Relaxed surfaces of SbTe3Sc4 (P63/mmc)

Miller indices refer to the conventional cell with roughly a = 4.1 Å, c = 27.1 Å. A slab's termination, or an adsorbate's site, needn't be the most stable one. Unless it was free, the lattice is the bulk crystal's, which may come from another functional.

A (10-16) slab (8 Sb, 32 Sc and 24 Te atoms), relaxed in r2SCAN+rVV10:
64
Lattice="4.1498 0 0 0 34.6917 0 0 0 27.1972" pbc="T T F"
Te 0 0.45 8.038
Sc 0 7.269 7.981
Te 0 4.493 8.054
Sc 2.075 2.433 8.436
Sb 2.075 8.617 9.138
Te 0 21.51 9.066
Sb 0 25.636 9.148
Sc 0 32.581 9.294
Sc 2.075 23.605 9.49
Te 0 29.739 9.456
Sc 2.075 27.538 9.68
Sc 2.075 5.593 10.072
Sc 0 18.861 10.217
Te 0 11.895 10.352
Te 0 15.991 10.474
Sc 2.075 13.852 10.784
Sc 0 0.683 11.033
Sc 0 8.899 11.115
Te 2.075 33.306 11.051
Te 2.075 2.751 11.221
Sc 2.075 30.439 11.523
Sb 0 6.121 12.047
Te 2.075 19.462 12.044
Sc 0 21.591 12.036
Sc 0 25.535 12.137
Sb 2.075 23.557 12.287
Te 2.075 27.662 12.537
Sc 2.075 16.61 12.581
Te 2.075 9.615 13.168
Sc 0 11.748 13.225
Sc 0 3.446 13.258
Te 2.075 13.837 13.612
Te 0 30.974 13.585
Sc 2.075 6.674 13.94
Te 0 0.505 14.03
Sc 2.075 33.064 13.973
Sc 0 28.202 14.617
Te 0 17.15 14.661
Sb 0 21.255 14.91
Sb 2.075 3.999 15.15
Sc 2.075 19.276 15.061
Sc 2.075 23.221 15.162
Te 0 25.35 15.153
Sc 0 14.372 15.674
Te 0 7.37 15.976
Sc 2.075 1.221 16.082
Te 0 11.506 16.146
Sc 2.075 9.437 16.165
Sc 0 30.96 16.413
Te 2.075 28.82 16.723
Te 2.075 32.917 16.846
Sc 2.075 25.951 16.98
Sc 0 4.527 17.126
Sc 0 17.274 17.518
Te 2.075 15.073 17.741
Sc 0 21.207 17.707
Sc 2.075 12.231 17.904
Sb 2.075 19.176 18.049
Sb 0 1.503 18.059
Te 2.075 23.302 18.131
Sc 0 7.687 18.762
Te 2.075 5.627 19.144
Sc 2.075 2.851 19.216
Te 2.075 9.67 19.159

A (10-10) slab (6 Sb, 24 Sc and 18 Te atoms), relaxed in r2SCAN+rVV10:
48
Lattice="4.1498 0 0 0 27.1763 0 0 0 26.8794" pbc="T T F"
Te 2.075 3.451 7.517
Te 2.075 10.137 7.517
Sc 0 5.003 8.844
Sc 0 8.585 8.844
Sc 0 1.751 8.89
Sc 0 11.838 8.89
Sb 2.075 13.644 9.671
Te 2.075 20.382 9.721
Sb 2.075 27.121 9.671
Te 2.075 6.794 9.934
Sc 0 15.045 11.07
Sc 0 18.794 11.07
Sc 0 21.97 11.07
Sc 0 25.719 11.07
Te 0 3.392 11.222
Te 0 10.197 11.222
Te 2.075 16.948 12.101
Te 2.075 23.817 12.101
Sc 2.075 1.564 12.26
Sc 2.075 12.024 12.26
Sc 2.075 5.088 12.361
Sc 2.075 8.501 12.361
Sb 0 0 13.44
Sb 0 13.588 13.44
Te 0 20.382 13.426
Te 0 6.794 13.454
Sc 2.075 18.676 14.519
Sc 2.075 22.089 14.519
Sc 2.075 15.152 14.619
Sc 2.075 25.612 14.619
Te 2.075 3.36 14.779
Te 2.075 10.228 14.779
Te 0 16.98 15.657
Te 0 23.785 15.657
Sc 0 1.457 15.809
Sc 0 5.206 15.809
Sc 0 8.382 15.809
Sc 0 12.131 15.809
Te 2.075 20.382 16.945
Sb 2.075 0.056 17.209
Te 2.075 6.794 17.158
Sb 2.075 13.533 17.209
Sc 0 15.339 17.99
Sc 0 18.591 18.035
Sc 0 22.174 18.035
Sc 0 25.426 17.99
Te 2.075 17.039 19.362
Te 2.075 23.725 19.362

A (10-18) slab (10 Sb, 40 Sc and 30 Te atoms), relaxed in r2SCAN+rVV10:
80
Lattice="4.1498 0 0 0 39.562 0 0 0 26.4336" pbc="T T F"
Te 0 19.666 7.403
Te 0 9.764 7.487
Sc 2.075 21.717 8.031
Sb 0 23.803 7.973
Sb 0 4.099 8.085
Sc 2.075 11.732 8.106
Te 0 13.923 8.083
Sc 0 16.847 8.119
Te 0 33.742 8.136
Sc 0 6.889 8.234
Sc 2.075 25.681 8.641
Te 0 27.957 8.746
Sc 0 30.886 8.817
Sc 2.075 35.696 8.821
Te 0 37.899 8.921
Sc 0 1.392 8.957
Te 2.075 17.211 9.999
Te 2.075 7.346 10.103
Sc 2.075 4.363 10.155
Sc 2.075 14.285 10.268
Sc 0 9.411 10.431
Sc 0 19.34 10.368
Te 2.075 31.224 10.677
Sb 2.075 1.537 10.796
Sb 2.075 21.297 10.785
Te 2.075 11.41 10.9
Sc 0 23.283 10.933
Sc 2.075 28.297 10.906
Sc 0 33.271 11.083
Sc 2.075 38.237 11.164
Te 2.075 25.363 11.46
Te 2.075 35.287 11.598
Te 0 4.688 12.423
Te 0 14.574 12.422
Sc 0 1.719 12.747
Sc 2.075 6.718 12.941
Sc 0 11.687 12.935
Sc 2.075 16.687 12.89
Te 0 28.558 13.053
Sb 0 18.668 13.217
Sb 0 38.449 13.217
Te 0 8.779 13.381
Sc 2.075 20.649 13.544
Sc 0 25.65 13.499
Sc 2.075 30.618 13.493
Sc 0 35.617 13.686
Te 0 22.762 14.011
Te 0 32.649 14.011
Te 2.075 2.049 14.836
Te 2.075 11.973 14.974
Sc 2.075 38.662 15.27
Sc 0 4.065 15.351
Sc 2.075 9.04 15.528
Sc 0 14.054 15.5
Te 2.075 25.926 15.533
Sb 2.075 16.04 15.648
Sb 2.075 35.8 15.637
Te 2.075 6.112 15.756
Sc 0 27.926 16.003
Sc 0 17.997 16.066
Sc 2.075 23.051 16.166
Te 2.075 29.991 16.33
Sc 2.075 32.974 16.279
Te 2.075 20.126 16.434
Sc 0 35.945 17.476
Te 0 38.999 17.513
Sc 2.075 1.641 17.613
Sc 0 6.451 17.617
Te 0 9.38 17.688
Sc 2.075 11.655 17.793
Sc 0 30.448 18.199
Te 0 3.595 18.297
Sc 0 20.489 18.315
Sc 2.075 25.604 18.328
Sb 0 33.237 18.348
Sc 2.075 15.62 18.403
Te 0 23.413 18.35
Sb 0 13.533 18.461
Te 0 27.573 18.946
Te 0 17.67 19.031

A (10-12) slab (6 Sb, 24 Sc and 18 Te atoms), relaxed in r2SCAN+rVV10:
48
Lattice="4.1498 0 0 0 28.1108 0 0 0 25.3231" pbc="T T F"
Te 0 19.718 7.476
Te 0 1.985 7.689
Sc 0 10.857 8.379
Sc 2.075 17.817 8.472
Sc 2.075 0 8.606
Te 0 15.888 8.916
Sb 0 26.174 8.946
Sb 2.075 12.492 9
Sc 2.075 20.913 9.153
Sc 2.075 3.159 9.362
Te 0 8.322 9.436
Sc 2.075 24.505 10.008
Sc 2.075 6.552 10.452
Te 0 22.451 10.603
Sc 0 13.461 10.716
Te 0 4.591 10.885
Sc 2.075 10.055 11.05
Te 2.075 18.819 11.098
Te 2.075 1.016 11.265
Sc 0 16.85 11.702
Sc 0 27.125 11.851
Te 2.075 14.855 12.315
Sc 0 20.228 12.537
Sb 0 11.299 12.662
Sb 2.075 25.354 12.662
Sc 0 2.37 12.786
Te 2.075 7.742 13.008
Sc 0 23.583 13.473
Sc 0 5.747 13.622
Te 2.075 21.581 14.058
Te 2.075 3.778 14.225
Sc 2.075 12.543 14.274
Te 0 18.007 14.438
Sc 0 9.137 14.607
Te 0 0.147 14.72
Sc 2.075 16.045 14.871
Sc 2.075 26.203 15.315
Te 0 14.275 15.887
Sc 2.075 19.439 15.961
Sc 2.075 1.684 16.17
Sb 2.075 10.106 16.323
Te 0 6.709 16.408
Sb 0 24.534 16.377
Sc 2.075 22.597 16.717
Sc 2.075 4.78 16.852
Sc 0 11.741 16.944
Te 0 20.612 17.634
Te 0 2.879 17.847

A (10-11) slab (6 Sb, 24 Sc and 18 Te atoms), relaxed in r2SCAN+rVV10 with the first 20 atoms held:
48
Lattice="4.1498 0 0 2.0749 27.4129 0 0 0 27.1339" pbc="T T F"
Te 4.15 23.269 11.312
Te 4.15 9.484 11.906
Sc 2.075 0.789 11.964
Te 2.075 19.735 12.053
Sc 2.075 4.279 12.426
Sc 4.15 14.417 12.558
Sc 2.075 7.622 12.868
Sb 2.075 26.471 12.944
Sc 4.15 17.906 13.02
Sc 2.075 11.111 13.329
Sc 4.15 21.25 13.462
Te 4.15 5.793 13.835
Sc 4.15 24.739 13.923
Te 2.075 16.045 13.982
Te 2.075 2.26 14.576
Sb 4.15 12.529 14.725
Te 2.075 22.798 14.875
Sc 4.15 0.318 15.527
Te 2.075 9.013 15.469
Te 4.15 19.264 15.616
Te 2.075 3.179 7.462
Te 2.075 9.962 8.3
Te 4.15 20.206 8.435
Sc 4.15 1.328 8.626
Sc 4.15 4.587 8.943
Sb 4.15 26.849 9.214
Sc 4.15 8.207 9.364
Sc 2.075 18.401 9.61
Sc 4.15 11.463 9.889
Sc 2.075 21.619 9.937
Te 2.075 6.269 10.222
Te 4.15 16.555 10.386
Sc 2.075 25.272 10.439
Sb 2.075 13.063 11.045
Te 4.15 2.714 11.114
Sc 4.15 3.893 15.941
Sc 4.15 7.078 16.347
Sc 2.075 13.839 16.328
Sc 2.075 17.42 16.44
Sb 4.15 26.093 16.697
Sc 4.15 10.67 16.801
Sc 2.075 20.894 16.988
Sc 2.075 24.213 17.325
Te 2.075 5.317 17.467
Te 4.15 15.741 17.643
Te 4.15 22.326 18.464
Sb 2.075 11.555 18.576
Sc 4.15 13.299 18.979

A (20-21) slab (12 Sb, 48 Sc and 36 Te atoms), relaxed in r2SCAN+rVV10 with the first 45 atoms held:
96
Lattice="4.1498 0 0 2.0749 54.4714 0 0 0 28.2288" pbc="T T F"
Sc 4.15 14.827 11.814
Te 4.15 50.695 11.784
Te 2.075 33.659 11.858
Sc 4.15 18.339 12.046
Sc 2.075 1.19 12.113
Sc 2.075 4.702 12.345
Sc 4.15 21.704 12.268
Sb 2.075 40.439 12.307
Sc 4.15 25.216 12.501
Sc 2.075 8.067 12.567
Sc 2.075 11.579 12.8
Te 4.15 30.182 12.829
Te 2.075 47.218 12.755
Te 2.075 16.544 13.128
Sb 2.075 53.997 13.203
Te 4.15 36.979 13.278
Te 2.075 23.341 13.577
Sc 4.15 41.944 13.607
Te 4.15 6.305 13.651
Sc 4.15 45.456 13.839
Sc 2.075 28.307 13.906
Sb 4.15 13.084 14.1
Sc 2.075 31.819 14.138
Sc 4.15 48.821 14.061
Sc 4.15 52.333 14.294
Sc 2.075 35.184 14.36
Te 4.15 19.864 14.548
Te 2.075 2.827 14.622
Sc 2.075 38.696 14.593
Te 2.075 43.661 14.921
Sb 4.15 26.643 14.996
Te 2.075 9.625 15.071
Sc 2.075 14.59 15.4
Te 4.15 33.422 15.444
Te 2.075 50.458 15.37
Sc 2.075 18.102 15.632
Sc 4.15 0.953 15.699
Sc 4.15 4.464 15.931
Sc 2.075 21.467 15.854
Sb 4.15 40.201 15.893
Sc 2.075 24.979 16.087
Sc 4.15 7.83 16.153
Te 4.15 46.981 16.341
Sc 4.15 11.341 16.386
Te 2.075 29.945 16.415
Te 2.075 3.288 7.47
Te 2.075 10.11 7.919
Sc 4.15 1.512 8.748
Sc 4.15 4.784 8.866
Sc 4.15 8.444 9.108
Te 4.15 47.444 9.117
Te 2.075 30.422 9.215
Sc 4.15 11.707 9.416
Sb 4.15 54.132 9.455
Te 2.075 37.226 9.665
Te 2.075 6.544 10.029
Sb 2.075 13.447 10.359
Sc 2.075 45.72 10.408
Sc 4.15 28.618 10.472
Sc 2.075 48.956 10.52
Sc 4.15 31.94 10.593
Sc 4.15 35.532 10.833
Sc 2.075 52.638 10.781
Te 2.075 20.106 10.894
Te 4.15 3.052 11.142
Sb 2.075 26.781 11.228
Sc 4.15 38.821 11.153
Te 4.15 43.925 11.3
Te 4.15 9.863 11.589
Te 4.15 16.306 16.61
Te 2.075 36.682 16.919
Sb 4.15 53.86 16.972
Te 4.15 23.116 17.057
Te 2.075 6.063 17.306
Sc 2.075 45.191 17.284
Sc 4.15 27.999 17.424
Sc 2.075 41.602 17.417
Sc 2.075 48.696 17.602
Sc 4.15 31.649 17.665
Sc 2.075 52.028 17.725
Sb 2.075 12.722 17.841
Sc 4.15 34.818 17.904
Sc 4.15 38.474 18.082
Te 2.075 19.623 18.171
Te 4.15 43.592 18.595
Sb 2.075 26.503 18.746
Sc 4.15 14.462 18.783
Te 4.15 50.218 18.983
Sc 4.15 17.725 19.091
Te 2.075 33.132 19.125
Sc 4.15 21.383 19.334
Sc 4.15 24.654 19.453
Sb 2.075 39.473 19.797
Sc 4.15 41.24 20.089
Te 2.075 16.059 20.28
Te 2.075 22.878 20.731

A (10-15) slab (8 Sb, 32 Sc and 24 Te atoms), relaxed in r2SCAN+rVV10 with the first 25 atoms held:
64
Lattice="4.1498 0 0 2.0749 32.5798 0 0 0 28.4474" pbc="T T F"
Te 4.15 22.486 11.757
Sc 2.075 24.648 11.751
Sc 2.075 11.999 12.004
Sc 2.075 3.77 12.308
Te 4.15 5.865 12.257
Te 4.15 1.703 12.377
Sc 4.15 19.73 12.807
Sb 2.075 9.352 13.127
Sc 2.075 31.555 13.446
Sc 2.075 14.935 13.945
Te 4.15 17.002 13.876
Te 4.15 12.839 13.996
Sc 2.075 6.706 14.249
Sc 4.15 26.637 14.502
Te 2.075 28.799 14.496
Sb 2.075 24.651 14.625
Sc 4.15 22.666 14.749
Te 2.075 20.504 14.755
Sc 4.15 10.017 15.002
Sc 4.15 1.788 15.306
Te 2.075 3.883 15.255
Te 4.15 32.301 15.375
Sc 2.075 17.748 15.805
Sb 4.15 7.37 16.124
Sc 4.15 29.573 16.443
Sc 4.15 2.673 7.681
Sb 2.075 28.428 8.428
Te 2.075 32.526 8.415
Te 2.075 24.339 8.721
Sc 4.15 30.357 8.745
Sc 2.075 10.331 8.888
Sc 4.15 26.441 8.909
Te 2.075 7.586 9.099
Te 2.075 3.551 9.398
Sc 4.15 5.565 9.441
Sb 4.15 11.658 10.044
Sc 2.075 21.783 9.998
Sc 2.075 0.845 10.397
Te 2.075 18.972 10.68
Te 2.075 14.888 10.999
Sc 4.15 8.732 11.138
Sc 4.15 16.865 11.105
Sc 2.075 28.583 11.455
Te 4.15 30.719 11.559
Sb 4.15 26.625 11.679
Te 2.075 15.01 16.833
Te 2.075 10.864 16.926
Sc 4.15 12.938 16.983
Sc 4.15 4.707 17.286
Sc 2.075 24.779 17.387
Sc 2.075 20.8 17.549
Te 4.15 26.818 17.5
Sb 4.15 22.745 17.806
Te 4.15 18.61 17.88
Sc 2.075 8.075 18.084
Te 4.15 1.87 18.247
Sc 4.15 32.432 18.161
Te 2.075 30.376 18.404
Sc 4.15 15.825 18.534
Sb 2.075 5.14 19.23
Sc 2.075 11.343 19.676
Te 4.15 13.35 19.955
Te 4.15 9.286 20.089
Sc 4.15 6.534 20.318
